Relaxed structures from a DFT study of these cases:
- MoO2Br2 adsorbed on amorphous MoO3 with 4.1 OH per nm² (a model of molybdenum's native oxide)
- the reaction MoO2Br2 → MoO2Br* + Br* on amorphous MoO3 with 4.1 OH per nm² (a model of molybdenum's native oxide)
- the reaction O-H* + MoO2Br2 → O-MoOBr2(OH)* on amorphous MoO3 with 4.1 OH per nm² (a model of molybdenum's native oxide)
- the reaction O-H* + MoO2Br2 → O-MoO2Br* + HBr on amorphous MoO3 with 4.1 OH per nm² (a model of molybdenum's native oxide)

They can include metastable forms and reference structures, such as a clean host or a free molecule. Learned potentials proposed many of the starting structures, and made any amorphous part.

A slab (Br2H6Mo25O77), relaxed in r2SCAN+rVV10 with the first 43 atoms held:
110
Lattice="13 0 0 -6.5 11.2583 0 0 0 30" pbc="T T F"
O -2.15 4.494 6
O -0.95 9.185 7.228
O 8.567 1.091 7.396
Mo -2.117 4.834 7.626
O -1.539 6.527 7.747
O 6.435 5.624 7.984
O 9.152 5.327 8.115
O -0.499 4.086 8.322
O 10.257 3.019 8.43
O 5.812 8.746 8.506
O 2.169 2.164 8.592
O 3.189 4.625 8.637
Mo -1.074 8.255 8.609
O 0.763 7.199 8.722
Mo 8.962 1.84 8.828
O 2.924 8.847 8.979
O 7.749 3.328 9.081
Mo 7.602 5.463 9.164
O -2.623 8.65 9.317
O 4.824 2.537 9.488
Mo 2.947 3.269 9.6
O 0.022 9.267 9.84
O 9.829 0.616 9.915
O -0.38 1.605 9.936
O 7.693 7.056 9.885
Mo 1.635 8.255 9.87
Mo -0.29 3.282 9.985
O -5.095 9.765 10.029
O 7.378 1.193 10.089
Mo 6.277 8.704 10.109
O -2.503 11.09 10.23
Mo 6.331 2.698 10.397
O 1.331 3.843 10.587
O 6.424 4.612 10.554
O -1.199 6.78 10.633
O 5.244 7.024 10.683
O 5.21 9.742 10.908
Mo -3.538 9.984 10.949
O 9.081 5.018 10.977
O -1.529 3.874 11.064
O 2.178 7.141 11.236
O 3.85 4.557 11.278
O 2.118 9.838 11.312
O 3.047 2.05 11.441
Mo 9.032 0.248 11.623
O 9.083 2.449 11.706
Mo 4.91 5.757 11.89
O -2.718 8.581 11.974
O 5.972 2.436 12.053
Mo 9.682 4.04 12.272
Mo -1.509 7.23 12.259
O -4.076 10.901 12.348
O 7.04 8.348 12.438
O 10.318 0.187 12.685
O 7.541 0.5 12.833
O 0.152 7.749 12.777
O -2.119 5.731 12.93
O 0.869 2.052 13.012
Mo 2.784 1.707 13.13
O 6.098 5.055 13.077
O 3.926 6.681 13.078
Mo 1.974 7.139 13.214
O 11.121 3.085 13.477
O 4.572 0.744 13.606
O 8.631 4.398 13.62
O 3.342 3.115 13.855
Mo 6.306 1.164 13.984
O 1.518 5.704 13.964
Mo -0.497 2.282 14.235
Mo 7.021 8.389 14.177
O -1.943 7.969 14.449
O 2.256 8.355 14.386
O 6.655 2.828 14.608
O 7.077 6.673 14.772
O -4.534 9.135 14.802
O 5.639 9.275 14.833
O 12.001 0.738 14.922
O 2.184 0.778 14.884
Mo 6.777 4.75 14.891
H -2.23 10.711 14.89
H 2.911 9.573 15.095
O 6.592 0.212 15.333
O 0.076 3.285 15.483
O 3.341 10.356 15.555
O 5.35 4.817 15.748
H -0.818 4.779 15.826
O -2.449 10.371 15.781
O -1.562 5.389 16.027
Mo -2.465 8.369 16.042
O 8.023 4.654 16.229
O 10.227 2.967 16.439
Mo 4.932 10.593 16.382
Mo -4.322 11.103 16.417
O -3.596 6.84 16.495
O -6.062 10.784 16.68
Mo 9.902 4.629 16.766
H 8.471 7.013 16.755
O -1.122 8.176 17.007
H 10.696 1.646 17.074
Br 3.477 6.799 17.293
O 10.991 0.743 17.427
O 6.961 7.581 17.449
O -3.821 9.343 17.376
O 4.954 9.331 17.533
O 2.599 0.957 17.587
H -4.605 8.854 17.68
O 9.947 4.774 18.433
Mo 5.572 7.227 18.411
O 5.878 5.692 18.993
Br 5.548 8.489 20.448

A slab (Br2H6Mo25O77), relaxed in r2SCAN+rVV10 with the first 43 atoms held:
110
Lattice="13 0 0 -6.5 11.2583 0 0 0 30" pbc="T T F"
O -2.15 4.494 6
O -0.95 9.185 7.228
O 8.567 1.091 7.396
Mo -2.117 4.834 7.626
O -1.539 6.527 7.747
O 6.435 5.624 7.984
O 9.152 5.327 8.115
O -0.499 4.086 8.322
O 10.257 3.019 8.43
O 5.812 8.746 8.506
O 2.169 2.164 8.592
O 3.189 4.625 8.637
Mo -1.074 8.255 8.609
O 0.763 7.199 8.722
Mo 8.962 1.84 8.828
O 2.924 8.847 8.979
O 7.749 3.328 9.081
Mo 7.602 5.463 9.164
O -2.623 8.65 9.317
O 4.824 2.537 9.488
Mo 2.947 3.269 9.6
O 0.022 9.267 9.84
O 9.829 0.616 9.915
O -0.38 1.605 9.936
O 7.693 7.056 9.885
Mo 1.635 8.255 9.87
Mo -0.29 3.282 9.985
O -5.095 9.765 10.029
O 7.378 1.193 10.089
Mo 6.277 8.704 10.109
O -2.503 11.09 10.23
Mo 6.331 2.698 10.397
O 1.331 3.843 10.587
O 6.424 4.612 10.554
O -1.199 6.78 10.633
O 5.244 7.024 10.683
O 5.21 9.742 10.908
Mo -3.538 9.984 10.949
O 9.081 5.018 10.977
O -1.529 3.874 11.064
O 2.178 7.141 11.236
O 3.85 4.557 11.278
O 2.118 9.838 11.312
O 3.045 2.05 11.444
Mo 9.034 0.248 11.624
O 9.09 2.448 11.705
Mo 4.908 5.759 11.89
O -2.716 8.581 11.975
O 5.975 2.44 12.054
Mo 9.683 4.041 12.272
Mo -1.51 7.228 12.26
O -4.078 10.901 12.347
O 7.06 8.338 12.42
O 10.322 0.184 12.683
O 7.547 0.509 12.838
O 0.152 7.748 12.774
O -2.119 5.726 12.929
O 0.868 2.051 13.018
Mo 2.787 1.704 13.133
O 6.102 5.066 13.076
O 3.923 6.68 13.078
Mo 1.97 7.13 13.214
O 11.123 3.08 13.485
O 4.578 0.742 13.598
O 8.63 4.392 13.619
O 3.347 3.112 13.857
O 1.51 5.69 13.95
Mo 6.306 1.172 13.984
Mo -0.499 2.271 14.238
Mo 7.041 8.388 14.159
O -1.936 7.96 14.448
O 2.249 8.338 14.396
O 6.63 2.842 14.614
O 7.098 6.679 14.772
O -4.518 9.141 14.781
O 5.653 9.273 14.804
O 11.995 0.718 14.915
O 2.195 0.772 14.881
Mo 6.769 4.76 14.893
H -2.22 10.701 14.881
H 2.912 9.542 15.084
O 6.595 0.226 15.336
O 0.07 3.263 15.495
O 3.351 10.327 15.54
O 5.341 4.863 15.744
O -2.435 10.366 15.775
H -0.823 4.758 15.853
O -1.568 5.368 16.046
Mo -2.451 8.364 16.045
O 8.016 4.651 16.23
Mo 4.944 10.574 16.353
Mo -4.312 11.09 16.414
O 10.213 2.951 16.475
O -3.589 6.835 16.492
O -6.056 10.772 16.667
Mo 9.889 4.618 16.781
H 8.483 7.028 16.751
O -1.106 8.166 17.004
H 10.684 1.62 17.083
O 10.992 0.708 17.408
Br 3.393 6.86 17.439
O -3.81 9.336 17.361
O 7.039 7.681 17.53
O 4.977 9.28 17.488
O 2.602 0.945 17.585
H -4.599 8.834 17.661
O 9.917 4.778 18.448
Mo 5.578 7.351 18.414
Br 6.016 5.101 19.134
O 5.566 8.185 19.859

A slab (Br2H6Mo25O77), relaxed in r2SCAN+rVV10 with the first 43 atoms held:
110
Lattice="13 0 0 -6.5 11.2583 0 0 0 30" pbc="T T F"
O -2.15 4.494 6
O -0.95 9.185 7.228
O 8.567 1.091 7.396
Mo -2.117 4.834 7.626
O -1.539 6.527 7.747
O 6.435 5.624 7.984
O 9.152 5.327 8.115
O -0.499 4.086 8.322
O 10.257 3.019 8.43
O 5.812 8.746 8.506
O 2.169 2.164 8.592
O 3.189 4.625 8.637
Mo -1.074 8.255 8.609
O 0.763 7.199 8.722
Mo 8.962 1.84 8.828
O 2.924 8.847 8.979
O 7.749 3.328 9.081
Mo 7.602 5.463 9.164
O -2.623 8.65 9.317
O 4.824 2.537 9.488
Mo 2.947 3.269 9.6
O 0.022 9.267 9.84
O 9.829 0.616 9.915
O -0.38 1.605 9.936
O 7.693 7.056 9.885
Mo 1.635 8.255 9.87
Mo -0.29 3.282 9.985
O -5.095 9.765 10.029
O 7.378 1.193 10.089
Mo 6.277 8.704 10.109
O -2.503 11.09 10.23
Mo 6.331 2.698 10.397
O 1.331 3.843 10.587
O 6.424 4.612 10.554
O -1.199 6.78 10.633
O 5.244 7.024 10.683
O 5.21 9.742 10.908
Mo -3.538 9.984 10.949
O 9.081 5.018 10.977
O -1.529 3.874 11.064
O 2.178 7.141 11.236
O 3.85 4.557 11.278
O 2.118 9.838 11.312
O 3.044 2.054 11.453
Mo 9.01 0.253 11.618
O 9.062 2.456 11.708
Mo 4.911 5.76 11.884
O -2.712 8.589 11.975
O 5.961 2.443 12.051
Mo 9.681 4.039 12.272
Mo -1.505 7.237 12.258
O -4.084 10.902 12.347
O 7.123 8.259 12.352
O 10.308 0.211 12.663
O 7.51 0.498 12.832
O 0.164 7.737 12.774
O -2.129 5.752 12.939
O 0.852 2.043 13.004
Mo 2.754 1.701 13.136
O 6.132 5.126 13.091
O 3.914 6.66 13.076
Mo 1.945 7.038 13.215
O 11.096 3.094 13.494
O 4.558 0.734 13.627
O 8.627 4.42 13.609
O 1.468 5.539 13.81
O 3.323 3.095 13.88
Mo 6.287 1.156 13.998
Mo 7.065 8.369 14.087
Mo -0.525 2.255 14.233
O -1.887 8.034 14.445
O 2.187 8.125 14.516
O 6.661 2.844 14.587
O 5.643 9.247 14.627
O -4.516 9.145 14.74
O 7.168 6.709 14.848
O 11.954 0.723 14.891
O 2.129 0.764 14.89
Mo 6.791 4.727 14.878
H 2.82 9.476 15.038
H -2.255 10.764 14.951
O 6.598 0.204 15.337
O 3.287 10.316 15.319
O 0.049 3.22 15.512
O 5.367 4.872 15.744
O -2.493 10.395 15.826
H -0.805 4.662 15.888
H 8.526 6.858 15.93
Mo -2.464 8.385 16.031
O -1.522 5.307 16.094
O 8.049 4.628 16.193
Mo 4.841 10.408 16.262
O -3.599 6.837 16.378
Mo -4.421 11.059 16.403
O 10.213 2.929 16.624
O 6.859 10.629 16.592
Mo 9.913 4.606 16.822
O 4.925 2.296 16.895
O -1.178 8.121 17.051
H 10.674 1.411 17.15
O 4.808 9.047 17.23
O 10.905 0.483 17.428
Br 2.437 4.558 17.403
O -3.846 9.321 17.367
O 2.353 0.924 17.61
H -4.512 8.81 17.838
Mo 4.38 3.352 18.097
O 9.898 4.881 18.475
Br 6.142 4.782 18.898
O 3.982 2.417 19.423

A slab (Br2H6Mo25O77), relaxed in r2SCAN+rVV10 with the first 43 atoms held:
110
Lattice="13 0 0 -6.5 11.2583 0 0 0 30" pbc="T T F"
O -2.15 4.494 6
O -0.95 9.185 7.228
O 8.567 1.091 7.396
Mo -2.117 4.834 7.626
O -1.539 6.527 7.747
O 6.435 5.624 7.984
O 9.152 5.327 8.115
O -0.499 4.086 8.322
O 10.257 3.019 8.43
O 5.812 8.746 8.506
O 2.169 2.164 8.592
O 3.189 4.625 8.637
Mo -1.074 8.255 8.609
O 0.763 7.199 8.722
Mo 8.962 1.84 8.828
O 2.924 8.847 8.979
O 7.749 3.328 9.081
Mo 7.602 5.463 9.164
O -2.623 8.65 9.317
O 4.824 2.537 9.488
Mo 2.947 3.269 9.6
O 0.022 9.267 9.84
O 9.829 0.616 9.915
O -0.38 1.605 9.936
O 7.693 7.056 9.885
Mo 1.635 8.255 9.87
Mo -0.29 3.282 9.985
O -5.095 9.765 10.029
O 7.378 1.193 10.089
Mo 6.277 8.704 10.109
O -2.503 11.09 10.23
Mo 6.331 2.698 10.397
O 1.331 3.843 10.587
O 6.424 4.612 10.554
O -1.199 6.78 10.633
O 5.244 7.024 10.683
O 5.21 9.742 10.908
Mo -3.538 9.984 10.949
O 9.081 5.018 10.977
O -1.529 3.874 11.064
O 2.178 7.141 11.236
O 3.85 4.557 11.278
O 2.118 9.838 11.312
O 3.047 2.05 11.441
Mo 9.032 0.247 11.624
O 9.083 2.449 11.709
Mo 4.91 5.757 11.891
O -2.719 8.579 11.974
O 5.971 2.436 12.053
Mo 9.682 4.04 12.273
Mo -1.51 7.229 12.259
O -4.076 10.901 12.348
O 7.034 8.348 12.443
O 10.317 0.186 12.686
O 7.539 0.498 12.831
O 0.151 7.751 12.776
O -2.118 5.729 12.929
O 0.868 2.051 13.013
Mo 2.783 1.708 13.13
O 6.098 5.054 13.078
O 3.926 6.682 13.078
Mo 1.975 7.148 13.214
O 11.12 3.084 13.478
O 4.571 0.746 13.606
O 8.632 4.4 13.621
O 3.34 3.116 13.855
Mo 6.306 1.163 13.983
O 1.52 5.719 13.978
Mo -0.497 2.283 14.237
Mo 7.017 8.39 14.182
O -1.944 7.968 14.447
O 2.26 8.374 14.373
O 6.66 2.826 14.606
O 7.069 6.673 14.776
O -4.535 9.132 14.804
O 5.638 9.278 14.841
O 12.002 0.74 14.926
O 2.185 0.778 14.884
Mo 6.776 4.749 14.891
H -2.231 10.711 14.887
H 2.915 9.583 15.098
O 6.592 0.211 15.332
O 0.076 3.288 15.482
O 3.344 10.36 15.569
O 5.349 4.807 15.748
H -0.818 4.783 15.825
O -2.449 10.371 15.779
O -1.564 5.391 16.024
Mo -2.466 8.368 16.041
O 8.022 4.654 16.23
O 10.228 2.968 16.439
Mo 4.936 10.597 16.393
Mo -4.319 11.104 16.418
O -3.598 6.84 16.494
O -6.059 10.787 16.685
Mo 9.901 4.63 16.765
H 8.47 7.015 16.756
O -1.122 8.176 17.004
H 10.7 1.651 17.078
Br 3.476 6.816 17.246
O 10.998 0.75 17.435
O 6.962 7.586 17.448
O -3.819 9.344 17.376
O 4.96 9.338 17.546
O 2.606 0.959 17.586
H -4.603 8.856 17.681
O 9.948 4.776 18.432
Mo 5.563 7.215 18.39
O 5.861 5.667 18.939
Br 5.521 8.432 20.453

A slab (Br2H6Mo25O77), relaxed in r2SCAN+rVV10 with the first 43 atoms held:
110
Lattice="13 0 0 -6.5 11.2583 0 0 0 30" pbc="T T F"
O -2.151 4.494 6
O -0.95 9.185 7.229
O 8.567 1.091 7.396
Mo -2.117 4.834 7.626
O -1.539 6.527 7.747
O 6.435 5.624 7.984
O 9.152 5.327 8.115
O -0.499 4.087 8.322
O 10.257 3.019 8.43
O 5.813 8.746 8.506
O 2.169 2.164 8.592
O 3.189 4.625 8.637
Mo -1.074 8.255 8.609
O 0.763 7.199 8.722
Mo 8.963 1.84 8.828
O 2.924 8.847 8.979
O 7.749 3.328 9.081
Mo 7.602 5.463 9.164
O -2.623 8.65 9.317
O 4.824 2.537 9.488
Mo 2.947 3.269 9.6
O 0.022 9.267 9.84
O 9.829 0.616 9.915
O -0.38 1.605 9.937
O 7.693 7.056 9.885
Mo 1.635 8.255 9.87
Mo -0.291 3.282 9.985
O -5.095 9.765 10.029
O 7.378 1.193 10.089
Mo 6.277 8.704 10.109
O -2.503 11.09 10.23
Mo 6.331 2.698 10.397
O 1.331 3.843 10.587
O 6.424 4.612 10.554
O -1.199 6.78 10.633
O 5.244 7.024 10.683
O 5.21 9.742 10.908
Mo -3.538 9.984 10.949
O 9.081 5.018 10.977
O -1.529 3.874 11.064
O 2.178 7.141 11.236
O 3.85 4.557 11.278
O 2.118 9.838 11.312
O 3.028 2.053 11.449
Mo 9.032 0.249 11.62
O 9.088 2.437 11.66
Mo 4.909 5.761 11.893
O -2.72 8.58 11.973
O 5.974 2.448 12.056
Mo 9.676 4.023 12.255
Mo -1.523 7.218 12.262
O -4.086 10.904 12.344
O 7.119 8.271 12.378
O 10.331 0.192 12.665
O 7.546 0.52 12.841
O 0.138 7.725 12.789
O -2.138 5.719 12.932
O 0.857 2.083 13.043
Mo 2.756 1.703 13.137
O 6.096 5.132 13.135
O 3.908 6.677 13.068
Mo 1.945 7.066 13.215
O 11.06 3.03 13.496
O 4.568 0.723 13.588
O 8.571 4.358 13.551
O 1.488 5.576 13.846
O 3.365 3.085 13.873
Mo 6.287 1.164 13.975
Mo 7.091 8.359 14.115
Mo -0.545 2.247 14.25
O -1.961 7.989 14.456
O 2.195 8.189 14.484
O 6.575 2.843 14.628
O 5.666 9.218 14.693
O -4.508 9.168 14.756
O 11.953 0.722 14.922
O 2.144 0.769 14.88
Mo 6.842 4.727 14.903
O 7.253 6.694 14.852
H -2.259 10.759 14.883
H 2.856 9.513 15.075
O 6.582 0.223 15.329
O 3.342 10.332 15.38
O -0.103 3.251 15.566
O -2.464 10.423 15.78
H -1.19 4.375 15.867
O 5.497 4.929 15.87
O -1.956 5.008 16.016
O 8.207 4.563 16.097
H 8.543 6.901 16.062
Mo -2.464 8.417 16.054
Mo 4.899 10.364 16.329
Mo -4.381 11.083 16.416
O -3.599 6.912 16.54
O -6.113 10.652 16.626
O -1.135 8.149 17.02
Mo 9.765 4.725 17.298
O 4.809 8.984 17.256
H 10.75 1.341 17.439
O -3.79 9.398 17.374
O 10.963 0.398 17.56
O 2.433 0.969 17.59
O 9.992 3.083 17.56
H -4.513 8.87 17.807
O 7.312 7.884 18.333
O 8.289 5.202 18.541
Br -1.823 5.648 19.062
Mo 7.212 6.466 19.292
Br 4.944 5.717 19.424
O 7.793 6.831 20.824

A slab (Br2H6Mo25O77), relaxed in r2SCAN+rVV10 with the first 43 atoms held:
110
Lattice="13 0 0 -6.5 11.2583 0 0 0 30" pbc="T T F"
O -2.151 4.494 6
O -0.95 9.185 7.229
O 8.567 1.091 7.396
Mo -2.117 4.834 7.626
O -1.539 6.527 7.747
O 6.435 5.624 7.984
O 9.152 5.327 8.115
O -0.499 4.087 8.322
O 10.257 3.019 8.43
O 5.813 8.746 8.506
O 2.169 2.164 8.592
O 3.189 4.625 8.637
Mo -1.074 8.255 8.609
O 0.763 7.199 8.722
Mo 8.963 1.84 8.828
O 2.924 8.847 8.979
O 7.749 3.328 9.081
Mo 7.602 5.463 9.164
O -2.623 8.65 9.317
O 4.824 2.537 9.488
Mo 2.947 3.269 9.6
O 0.022 9.267 9.84
O 9.829 0.616 9.915
O -0.38 1.605 9.937
O 7.693 7.056 9.885
Mo 1.635 8.255 9.87
Mo -0.291 3.282 9.985
O -5.095 9.765 10.029
O 7.378 1.193 10.089
Mo 6.277 8.704 10.109
O -2.503 11.09 10.23
Mo 6.331 2.698 10.397
O 1.331 3.843 10.587
O 6.424 4.612 10.554
O -1.199 6.78 10.633
O 5.244 7.024 10.683
O 5.21 9.742 10.908
Mo -3.538 9.984 10.949
O 9.081 5.018 10.977
O -1.529 3.874 11.064
O 2.178 7.141 11.236
O 3.85 4.557 11.278
O 2.118 9.838 11.312
O 2.989 2.058 11.459
Mo 9.027 0.254 11.629
O 9.087 2.438 11.685
Mo 4.918 5.755 11.883
O -2.681 8.604 12.008
O 5.999 2.46 12.059
Mo 9.665 4.031 12.276
Mo -1.505 7.225 12.261
O 7.187 8.244 12.327
O -4.112 10.9 12.331
O 10.332 0.194 12.663
O 0.168 7.723 12.764
O 7.555 0.518 12.894
O -2.151 5.737 12.934
Mo 2.739 1.699 13.148
O 0.837 2.033 13.137
O 6.12 5.139 13.089
O 3.909 6.669 13.073
Mo 1.964 7.032 13.184
O 4.572 0.773 13.446
O 11.081 3.103 13.522
O 8.578 4.354 13.595
O 1.463 5.504 13.743
O 3.324 3.094 13.878
Mo 6.231 1.159 13.958
Mo 7.187 8.341 14.065
Mo -0.547 2.328 14.337
O -1.801 7.845 14.533
O 2.175 8.114 14.485
O 6.482 2.831 14.63
O 5.785 9.236 14.624
O -4.386 9.135 14.68
O 7.302 6.675 14.824
O 2.314 0.704 14.942
Mo 6.753 4.727 14.919
O 11.967 0.808 15.031
H 2.945 9.415 15.03
O 6.369 0.183 15.347
O 3.423 10.238 15.317
H 0.961 5.598 15.36
O 0.027 3.363 15.572
O 5.332 5.025 15.732
H -1.504 10.657 15.831
H 8.689 6.578 15.868
O -2.338 10.16 16.027
Mo -2.382 8.174 16.122
O 7.968 4.54 16.22
O 0.777 5.937 16.265
Mo 4.957 10.341 16.302
O -3.472 6.537 16.385
Mo -4.28 10.911 16.388
O -6.04 10.621 16.594
O 10.014 2.781 16.692
Mo 9.769 4.416 17.169
O -1.115 7.869 17.152
O 4.958 8.947 17.219
H 10.619 1.247 17.256
O -1.495 4.976 17.275
O -3.928 9.027 17.286
Br 2.716 3.882 17.414
O 10.897 0.327 17.507
Mo 0.427 4.761 17.642
H -4.692 8.513 17.57
O 2.618 0.65 17.662
Br -0.188 2.589 18.673
O 9.241 4.381 18.757
O 0.572 5.714 18.988

A slab (BrH5Mo25O77), relaxed in r2SCAN+rVV10 with the first 43 atoms held:
108
Lattice="13 0 0 -6.5 11.2583 0 0 0 30" pbc="T T F"
O -2.151 4.494 6
O -0.95 9.185 7.229
O 8.567 1.091 7.396
Mo -2.117 4.834 7.626
O -1.539 6.527 7.747
O 6.435 5.624 7.984
O 9.152 5.327 8.115
O -0.499 4.087 8.322
O 10.257 3.019 8.43
O 5.813 8.746 8.506
O 2.169 2.164 8.592
O 3.189 4.625 8.637
Mo -1.074 8.255 8.609
O 0.763 7.199 8.722
Mo 8.963 1.84 8.828
O 2.924 8.847 8.979
O 7.749 3.328 9.081
Mo 7.602 5.463 9.164
O -2.623 8.65 9.317
O 4.824 2.537 9.488
Mo 2.947 3.269 9.6
O 0.022 9.267 9.84
O 9.829 0.616 9.915
O -0.38 1.605 9.937
O 7.693 7.056 9.885
Mo 1.635 8.255 9.87
Mo -0.291 3.282 9.985
O -5.095 9.765 10.029
O 7.378 1.193 10.089
Mo 6.277 8.704 10.109
O -2.503 11.09 10.23
Mo 6.331 2.698 10.397
O 1.331 3.843 10.587
O 6.424 4.612 10.554
O -1.199 6.78 10.633
O 5.244 7.024 10.683
O 5.21 9.742 10.908
Mo -3.538 9.984 10.949
O 9.081 5.018 10.977
O -1.529 3.874 11.064
O 2.178 7.141 11.236
O 3.85 4.557 11.278
O 2.118 9.838 11.312
O 3.032 2.048 11.463
Mo 9.023 0.253 11.623
O 9.053 2.451 11.696
Mo 4.898 5.77 11.886
O -2.706 8.59 11.986
O 5.969 2.444 12.055
Mo 9.659 4.034 12.284
Mo -1.504 7.23 12.256
O 7.142 8.279 12.36
O -4.089 10.896 12.35
O 10.316 0.199 12.675
O 7.534 0.512 12.847
O 0.159 7.762 12.756
O -2.128 5.741 12.946
Mo 2.761 1.682 13.144
O 0.866 2.029 13.083
O 6.138 5.149 13.07
O 3.917 6.684 13.079
Mo 1.958 7.115 13.22
O 11.083 3.052 13.449
O 4.579 0.698 13.591
O 8.605 4.397 13.624
O 3.361 3.063 13.89
O 1.487 5.649 13.893
Mo 6.283 1.172 13.981
Mo 7.113 8.391 14.094
Mo -0.54 2.296 14.273
O -1.836 7.942 14.451
O 2.218 8.273 14.454
O 6.514 2.872 14.623
O -4.423 9.093 14.734
O 5.732 9.34 14.65
O 7.153 6.733 14.842
O 2.235 0.713 14.93
Mo 6.673 4.755 14.898
H -2.158 10.621 14.947
O 12.022 0.79 15.018
H 2.879 9.605 15.131
O 6.587 0.252 15.347
O 0.019 3.361 15.485
O 3.362 10.402 15.482
O 5.224 4.992 15.681
O -2.377 10.275 15.834
H 8.602 6.723 15.875
Mo -2.401 8.264 16.042
O 9.967 2.929 16.215
O 7.872 4.67 16.247
O -3.521 6.658 16.32
Mo 4.967 10.36 16.347
Mo -4.288 10.986 16.421
O -6.007 10.576 16.649
Mo 9.746 4.466 16.894
O -1.46 5.079 16.861
O -1.111 7.947 17.043
Br 2.287 4.601 17.135
O 4.879 8.912 17.176
O -3.764 9.186 17.358
O 11.228 0.346 17.647
O 2.575 0.805 17.645
Mo -0.016 4.211 17.739
H 11.705 1.206 17.799
H -4.448 8.703 17.834
O -0.362 2.568 18.055
O 9.461 4.218 18.528
O -0.071 4.947 19.242

A slab (BrH5Mo25O77), relaxed in r2SCAN+rVV10 with the first 43 atoms held:
108
Lattice="13 0 0 -6.5 11.2583 0 0 0 30" pbc="T T F"
O -2.15 4.494 6
O -0.95 9.185 7.229
O 8.567 1.091 7.396
Mo -2.117 4.834 7.626
O -1.539 6.527 7.747
O 6.435 5.624 7.984
O 9.152 5.327 8.115
O -0.499 4.086 8.322
O 10.257 3.019 8.43
O 5.812 8.746 8.506
O 2.169 2.164 8.592
O 3.189 4.625 8.637
Mo -1.074 8.255 8.609
O 0.763 7.199 8.722
Mo 8.962 1.84 8.828
O 2.924 8.847 8.979
O 7.749 3.328 9.081
Mo 7.602 5.463 9.164
O -2.623 8.65 9.317
O 4.824 2.537 9.488
Mo 2.947 3.269 9.6
O 0.022 9.267 9.84
O 9.829 0.616 9.915
O -0.38 1.605 9.937
O 7.693 7.056 9.885
Mo 1.635 8.255 9.87
Mo -0.29 3.282 9.985
O -5.095 9.765 10.029
O 7.378 1.193 10.089
Mo 6.277 8.704 10.109
O -2.503 11.09 10.23
Mo 6.331 2.698 10.397
O 1.331 3.843 10.587
O 6.424 4.612 10.554
O -1.199 6.78 10.633
O 5.244 7.024 10.683
O 5.21 9.742 10.908
Mo -3.538 9.984 10.949
O 9.081 5.018 10.977
O -1.529 3.874 11.064
O 2.178 7.141 11.236
O 3.85 4.557 11.278
O 2.118 9.838 11.312
O 3.03 2.05 11.455
Mo 9.028 0.25 11.623
O 9.083 2.45 11.706
Mo 4.905 5.763 11.886
O -2.704 8.596 11.984
O 5.971 2.443 12.055
Mo 9.674 4.041 12.28
Mo -1.504 7.237 12.256
O 7.138 8.267 12.347
O -4.09 10.902 12.345
O 10.328 0.196 12.663
O 7.54 0.514 12.847
O 0.161 7.753 12.765
O -2.14 5.757 12.946
Mo 2.759 1.694 13.14
O 0.861 2.063 13.058
O 6.129 5.136 13.085
O 3.904 6.658 13.079
Mo 1.934 7.024 13.209
O 11.106 3.123 13.513
O 4.572 0.704 13.593
O 8.607 4.391 13.614
O 1.429 5.512 13.744
O 3.371 3.074 13.875
Mo 6.282 1.161 13.981
Mo 7.1 8.37 14.083
Mo -0.523 2.294 14.275
O -1.864 7.984 14.454
O 2.165 8.073 14.544
O 6.542 2.854 14.622
O 5.695 9.265 14.64
O -4.469 9.13 14.73
O 7.197 6.709 14.834
O 2.189 0.744 14.904
O 11.957 0.758 14.914
Mo 6.734 4.739 14.896
H -2.219 10.676 14.944
H 2.858 9.426 15.067
O 6.58 0.232 15.343
O 3.327 10.267 15.334
O 0.06 3.247 15.565
O 5.312 4.971 15.726
O -2.442 10.33 15.831
H 8.577 6.762 15.886
Mo -2.443 8.32 16.04
O 7.973 4.627 16.218
O -3.549 6.723 16.34
Mo 4.878 10.404 16.281
Mo -4.369 11.028 16.409
O 10.042 2.858 16.543
O -1.452 5.143 16.623
O -6.104 10.662 16.612
Mo 9.82 4.521 16.923
Br 2.397 4.859 16.879
H 10.624 1.384 17.147
O -1.155 8.028 17.051
O 4.875 9.05 17.257
O -3.836 9.244 17.345
O 10.898 0.472 17.432
O 2.491 0.855 17.623
Mo 0.116 4.582 17.619
H -4.5 8.755 17.843
O -0.114 3.073 18.323
O 9.607 4.585 18.581
O 0.049 5.658 18.904
